Relaxed point defects in LaPtSn (Pnma)

Each is one defect in a periodic cell, named by the atoms that it adds and removes. Nearby atoms may have rearranged, and its site needn't be the most stable one. Unless it was free, the lattice is the bulk crystal's, which may come from another functional.

One interstitial H atom (HLa8Pt8Sn8), relaxed in r2SCAN with the lattice free:
25
Lattice="7.5929 4.683 0.0031 -15.1859 0 -0.0061 -7.5896 -9.3659 8.182" pbc="T T T"
Sn -6.193 1.15 0.649
Pt -9.117 1.177 0.725
Pt -1.524 1.154 0.728
Sn 1.4 1.18 0.652
La -11.463 -1.176 1.577
La -3.833 -1.176 1.574
La -0.046 -1.176 2.374
La -7.615 -1.176 2.501
Pt -12.921 -3.519 3.315
Pt -5.328 -3.516 3.318
Sn -17.604 -3.541 3.372
Sn -10.011 -3.494 3.375
Sn -12.692 -1.176 4.731
Sn -4.985 -1.176 4.75
H -0.476 -1.176 4.735
Pt -9.74 -1.176 4.828
Pt -2.164 -1.176 4.819
La -14.999 -3.497 5.666
La -7.406 -3.538 5.669
La -11.216 -3.514 6.568
La -3.623 -3.521 6.571
Pt -13.494 -5.859 7.405
Pt -5.93 -5.859 7.419
Sn -16.448 -5.859 7.45
Sn -8.864 -5.859 7.542
